Relaxed structures: Si0.59375Ge0.3125Sn0.09375/Si0.53125Ge0.46875 on Si0.53125Ge0.46875(001)

Each layer is strained to the substrate's lattice, and an alloy is one quasirandom cell.

Bulk Si0.59375Ge0.3125Sn0.09375, strained in its (001) plane (10 Ge, 19 Si and 3 Sn atoms), relaxed in r2SCAN+rVV10:
32
Lattice="7.8263 0 0 0 7.8263 0 0 0 11.2946" pbc="T T T"
Si 3.922 3.919 0.699
Si 7.821 3.806 0.769
Sn 3.906 7.813 0.794
Si 0.005 0.108 0.856
Ge 1.967 3.919 2.129
Ge 5.862 3.891 2.157
Si 1.85 7.818 2.239
Si 5.973 0.022 2.27
Si 1.908 5.891 3.539
Ge 1.955 1.93 3.585
Si 5.874 1.949 3.606
Si 5.917 5.878 3.56
Si 3.927 1.931 4.933
Si 0.014 5.878 4.936
Ge 3.898 5.903 4.909
Si 7.815 1.948 4.959
Si 0.082 3.916 6.209
Si 3.837 3.878 6.215
Si 3.918 0.045 6.348
Si 7.82 7.823 6.342
Si 1.963 0.023 7.686
Si 5.861 0.007 7.722
Ge 1.948 3.882 7.653
Sn 5.884 3.913 7.694
Ge 2.014 5.878 9.031
Si 5.799 5.978 9.118
Ge 1.907 1.938 9.152
Ge 5.924 1.859 9.238
Ge 3.919 5.79 10.515
Ge 3.897 2.032 10.554
Sn 7.816 5.901 10.628
Si 0.017 1.926 10.67

A superlattice of the two layers (35 Ge, 57 Si and 4 Sn atoms), relaxed in r2SCAN:
96
Lattice="7.8263 0 0 0 7.8263 0 0 0 33.5064" pbc="T T T"
Si 0 3.936 0.733
Si 3.914 3.898 0.746
Sn 3.929 0.014 0.77
Si 7.815 7.798 0.756
Ge 1.947 3.935 2.135
Ge 5.881 3.912 2.152
Si 1.834 7.794 2.176
Si 5.997 7.82 2.241
Ge 1.92 1.911 3.542
Si 1.916 5.903 3.536
Si 5.905 1.939 3.567
Si 5.911 5.879 3.568
Si 3.925 1.92 4.876
Si 0.017 5.883 4.93
Ge 3.897 5.906 4.915
Si 7.813 1.94 4.957
Si 0.083 3.915 6.201
Si 3.838 3.86 6.192
Si 3.919 0.055 6.335
Si 7.819 7.82 6.342
Ge 1.951 3.875 7.645
Si 1.964 0.025 7.68
Si 5.859 0.009 7.717
Sn 5.882 3.908 7.691
Ge 2.015 5.879 9.025
Si 5.798 5.981 9.116
Ge 1.905 1.934 9.153
Ge 5.925 1.852 9.244
Ge 3.918 5.799 10.516
Ge 3.895 2.022 10.56
Sn 7.817 5.908 10.636
Si 0.02 1.918 10.679
Si 3.924 3.92 11.982
Si 7.818 3.802 12.065
Sn 3.894 7.811 12.115
Si 0.014 0.112 12.183
Ge 1.973 3.92 13.41
Ge 5.854 3.888 13.449
Si 5.97 0.027 13.587
Si 1.851 7.824 13.596
Ge 1.97 1.973 14.918
Si 5.859 1.961 14.923
Si 1.907 5.856 14.857
Si 5.916 5.867 14.855
Si 0.001 5.835 16.235
Ge 3.91 5.874 16.213
Si 3.935 1.957 16.302
Si 7.805 1.99 16.252
Ge 0.02 0 17.596
Si 3.895 0.005 17.633
Si 3.898 3.912 17.621
Ge 0.015 3.913 17.654
Si 1.975 0 19.002
Si 1.993 3.914 19.008
Ge 5.83 3.92 19.041
Ge 5.851 7.82 19.029
Si 1.99 1.958 20.345
Si 1.948 5.868 20.346
Si 5.838 1.957 20.411
Si 5.88 5.869 20.422
Ge 0.017 1.984 21.733
Si 0.02 5.844 21.725
Si 3.896 1.955 21.751
Ge 3.893 5.873 21.768
Si 3.881 0.033 23.121
Si 0.032 3.944 23.125
Si 3.882 3.883 23.121
Ge 0.033 7.795 23.126
Si 1.991 0.002 24.503
Ge 5.834 0.002 24.505
Si 1.964 3.914 24.486
Ge 5.864 3.915 24.486
Ge 1.943 1.958 25.881
Ge 5.883 1.959 25.945
Ge 2.006 5.871 25.881
Ge 5.82 5.869 25.945
Si 0.021 1.946 27.291
Ge 0.019 5.884 27.292
Ge 3.892 1.964 27.367
Si 3.891 5.866 27.367
Ge 0.035 0.034 28.725
Ge 0.04 3.883 28.668
Si 3.879 3.944 28.738
Si 3.878 7.799 28.73
Si 1.983 0.002 30.135
Ge 5.841 0.004 30.121
Si 1.95 3.916 30.1
Ge 5.879 3.913 30.074
Si 1.973 1.978 31.459
Si 5.853 1.982 31.485
Si 5.913 5.848 31.475
Si 1.914 5.854 31.459
Si 3.91 2.071 32.798
Ge 3.917 5.757 32.776
Ge 0.002 1.955 32.87
Si 7.823 5.868 32.873
